Relaxed surfaces of V (Im-3m)

Miller indices refer to the conventional cell with roughly a = 3.0 Å. A slab's termination, or an adsorbate's site, needn't be the most stable one. Unless it was free, the lattice is the bulk crystal's, which may come from another functional.

A (110) slab (V4), relaxed in RPBE:
4
Lattice="2.6158 0 0 -0.8719 2.4662 0 0 0 20.9674" pbc="T T F"
V 0 0 7.416
V 0.872 1.233 9.411
V 0 0 11.556
V 0.872 1.233 13.551

A (110) slab with O added as an adsorbate (OV24), relaxed in RPBE with the first 12 atoms held:
25
Lattice="3.4877 4.9324 0 -6.1035 2.4662 0 0 0 20.9674" pbc="T T F"
V 0 0 6.166
V -3.488 2.466 6.166
V -0.872 2.466 6.166
V 1.744 2.466 6.166
V -1.744 4.932 6.166
V 0.872 4.932 6.166
V -1.744 1.233 8.161
V 0.872 1.233 8.161
V -2.616 3.699 8.161
V 0 3.699 8.161
V 2.616 3.699 8.161
V -0.872 6.166 8.161
V 0 0.011 10.278
V -3.493 2.474 10.33
V -0.885 2.478 10.31
V 1.737 2.466 10.288
V -1.76 4.946 10.316
V 0.861 4.94 10.317
V -0.024 3.713 12.215
V -2.631 3.726 12.346
V -0.88 6.176 12.305
V 0.826 1.226 12.383
V -1.838 1.308 12.407
V 2.617 3.744 12.372
O -0.462 0.325 13.454

A (110) slab with O added as an adsorbate (OV24), relaxed in RPBE with the first 12 atoms held:
25
Lattice="3.4877 4.9324 0 -6.1035 2.4662 0 0 0 20.9674" pbc="T T F"
V 0 0 6.166
V -3.488 2.466 6.166
V -0.872 2.466 6.166
V 1.744 2.466 6.166
V -1.744 4.932 6.166
V 0.872 4.932 6.166
V -1.744 1.233 8.161
V 0.872 1.233 8.161
V -2.616 3.699 8.161
V 0 3.699 8.161
V 2.616 3.699 8.161
V -0.872 6.166 8.161
V 0 0 10.254
V -3.485 2.461 10.328
V -0.868 2.462 10.326
V 1.744 2.466 10.257
V -1.748 4.937 10.326
V 0.869 4.938 10.328
V 0.877 1.242 12.334
V -2.609 3.668 12.287
V -0.007 3.73 12.287
V 2.61 3.691 12.334
V -1.75 1.202 12.394
V -0.866 6.197 12.394
O 0 0 13.438

A (100) slab (V6), relaxed in RPBE:
6
Lattice="3.0205 0 0 0 3.0205 0 0 0 22.1112" pbc="T T F"
V 0 0 7.452
V 1.51 1.51 8.778
V 0 0 10.275
V 1.51 1.51 11.836
V 0 0 13.333
V 1.51 1.51 14.659

A (100) slab with O added as an adsorbate (OV24), relaxed in RPBE with the first 12 atoms held:
25
Lattice="6.0409 0 0 0 6.0409 0 0 0 22.1112" pbc="T T F"
V 0 0 6.202
V 3.02 0 6.202
V 0 3.02 6.202
V 3.02 3.02 6.202
V 1.51 1.51 7.528
V 4.531 1.51 7.528
V 1.51 4.531 7.528
V 4.531 4.531 7.528
V 0 0 9.025
V 3.02 0 9.025
V 0 3.02 9.025
V 3.02 3.02 9.025
V 1.528 1.528 10.597
V 4.513 1.528 10.597
V 1.528 4.513 10.597
V 4.513 4.513 10.597
V 0 0 11.936
V 3.02 0 12.12
V 0 3.02 12.12
V 3.02 3.02 12.148
V 1.431 1.431 13.471
V 4.61 1.431 13.471
V 1.431 4.61 13.471
V 4.61 4.61 13.471
O 0 0 14.06
